Relaxed structures: In(101) on LiGaO2(100) (β-NaFeO2 structure)

The metal film is strained to fit the substrate, and the learned potential PET-MAD placed it. DFT then relaxed the substrate's upper half and the film's two nearest planes, with the rest of the film rigid.

The strained film alone (40 In atoms), relaxed in r2SCAN+rVV10:
40
Lattice="-6.3313 0 0 0 -14.9589 0 0 0 30.7266" pbc="T T F"
In -4.511 -9.367 17.147
In -5.715 -3.166 17.105
In -2.552 -3.207 17.136
In -4.104 -0.287 17.1
In -0.956 -0.297 17.116
In -5.777 -12.369 17.173
In -2.614 -12.317 17.192
In -1.336 -9.338 17.18
In -2.928 -6.394 17.237
In -6.097 -6.341 17.25
In -3.981 -13.607 19.79
In -0.816 -13.59 19.802
In -5.897 -10.574 19.81
In -2.733 -10.593 19.797
In -4.485 -7.627 19.797
In -1.312 -7.603 19.816
In -3.314 -4.612 19.809
In -0.141 -4.581 19.796
In -5.149 -1.63 19.778
In -1.987 -1.64 19.809
In -5.447 -14.709 22.363
In -2.281 -14.709 22.363
In -4.181 -11.718 22.363
In -1.015 -11.718 22.363
In -6.08 -8.726 22.363
In -2.915 -8.726 22.363
In -4.814 -5.734 22.363
In -1.648 -5.734 22.363
In -3.548 -2.742 22.363
In -0.382 -2.742 22.363
In -5.638 -12.909 25.062
In -2.472 -12.909 25.062
In -4.371 -9.917 25.062
In -1.206 -9.917 25.062
In -6.271 -6.925 25.062
In -3.105 -6.925 25.062
In -5.005 -3.933 25.062
In -1.839 -3.933 25.062
In -3.738 -0.941 25.062
In -0.573 -0.941 25.062

The substrate's slab alone (24 Ga, 24 Li and 48 O atoms), relaxed in r2SCAN+rVV10:
96
Lattice="-6.3313 0 0 0 -14.9589 0 0 0 30.7266" pbc="T T F"
O -2.401 -14.317 5.5
Li -2.34 -12.456 5.521
Li -5.618 -12.444 5.519
O -2.401 -9.331 5.5
Li -5.618 -7.458 5.519
Li -2.34 -7.469 5.521
O -2.401 -4.344 5.5
Li -5.618 -2.471 5.519
Li -2.34 -2.483 5.521
O -5.557 -14.29 5.578
O -5.557 -9.304 5.578
O -5.557 -4.318 5.578
Ga -3.971 -14.908 6.17
O -0.811 -11.774 6.207
Ga -3.971 -9.921 6.17
O -0.811 -6.788 6.207
Ga -3.971 -4.935 6.17
O -0.811 -1.802 6.207
O -3.992 -11.774 6.326
Ga -0.82 -9.976 6.258
O -3.992 -6.787 6.326
Ga -0.82 -4.99 6.258
O -3.992 -1.801 6.326
Ga -0.82 -0.004 6.258
Li -0.788 -12.414 7.984
Li -0.788 -7.427 7.984
Li -0.788 -2.441 7.984
O -0.87 -14.381 8.069
O -3.9 -14.28 8.064
Ga -3.97 -12.382 8.057
O -0.87 -9.395 8.069
O -3.9 -9.294 8.064
Ga -3.97 -7.396 8.057
O -0.87 -4.408 8.069
O -3.9 -4.308 8.064
Ga -3.97 -2.409 8.057
O -2.443 -11.794 8.901
O -2.443 -6.808 8.901
O -2.443 -1.821 8.901
Li -5.544 -14.909 8.96
Ga -2.368 -14.93 8.968
O -5.466 -11.886 9.004
Li -5.544 -9.922 8.96
Ga -2.368 -9.943 8.968
O -5.466 -6.9 9.004
Ga -2.368 -4.957 8.968
Li -5.544 -4.936 8.96
O -5.466 -1.913 9.004
O -2.362 -14.386 10.733
O -2.362 -9.399 10.733
O -2.362 -4.413 10.733
O -5.617 -14.27 10.805
Ga -5.535 -12.408 10.773
Li -2.416 -12.41 10.79
O -5.617 -9.284 10.805
Ga -5.535 -7.422 10.773
Li -2.416 -7.424 10.79
O -5.617 -4.297 10.805
Ga -5.535 -2.436 10.773
Li -2.416 -2.437 10.79
O -0.756 -11.782 11.549
O -0.756 -6.796 11.549
O -0.756 -1.81 11.549
Li -4.023 -14.917 11.617
Ga -0.802 -14.928 11.582
Li -4.023 -9.931 11.617
Ga -0.802 -9.941 11.582
Ga -0.802 -4.955 11.582
Li -4.023 -4.944 11.617
O -4.045 -11.894 11.724
O -4.045 -6.907 11.724
O -4.045 -1.921 11.724
O -0.922 -14.364 13.366
O -0.922 -9.377 13.366
O -0.922 -4.391 13.366
O -3.997 -14.275 13.565
Ga -4.158 -12.399 13.555
Li -0.814 -12.423 13.55
O -3.997 -9.289 13.565
Ga -4.158 -7.413 13.555
Li -0.814 -7.436 13.55
O -3.997 -4.303 13.565
Li -0.814 -2.45 13.55
Ga -4.158 -2.426 13.555
Ga -2.456 -10.082 13.963
Ga -2.456 -5.095 13.963
Ga -2.456 -0.109 13.963
O -2.517 -11.821 14.248
O -2.517 -6.835 14.248
O -2.517 -1.848 14.248
O -5.622 -11.832 14.342
Li -5.646 -10.024 14.289
O -5.622 -6.846 14.342
Li -5.646 -5.038 14.289
O -5.622 -1.859 14.342
Li -5.646 -0.052 14.289

The strained film alone (40 In atoms), relaxed in r2SCAN+rVV10:
40
Lattice="-6.3313 0 0 0 -14.9589 0 0 0 30.7266" pbc="T T F"
In -3.527 -14.843 16.847
In -0.361 -14.843 16.847
In -5.426 -11.851 16.847
In -2.261 -11.851 16.847
In -4.16 -8.859 16.847
In -0.994 -8.859 16.847
In -6.059 -5.867 16.847
In -2.894 -5.867 16.847
In -4.793 -2.876 16.847
In -1.628 -2.876 16.847
In -3.612 -13.116 19.458
In -0.446 -13.116 19.458
In -5.511 -10.124 19.458
In -2.345 -10.124 19.458
In -4.245 -7.133 19.458
In -1.079 -7.133 19.458
In -6.144 -4.141 19.458
In -2.978 -4.141 19.458
In -4.878 -1.149 19.458
In -1.712 -1.149 19.458
In -5.088 -14.235 22.012
In -1.922 -14.235 22.012
In -3.821 -11.243 22.012
In -0.656 -11.243 22.012
In -5.721 -8.252 22.012
In -2.555 -8.252 22.012
In -4.454 -5.26 22.012
In -1.289 -5.26 22.012
In -3.188 -2.268 22.012
In -0.022 -2.268 22.012
In -5.278 -12.434 24.712
In -2.112 -12.434 24.712
In -4.012 -9.443 24.712
In -0.846 -9.443 24.712
In -5.911 -6.451 24.712
In -2.746 -6.451 24.712
In -4.645 -3.459 24.712
In -1.479 -3.459 24.712
In -3.379 -0.467 24.712
In -0.213 -0.467 24.712
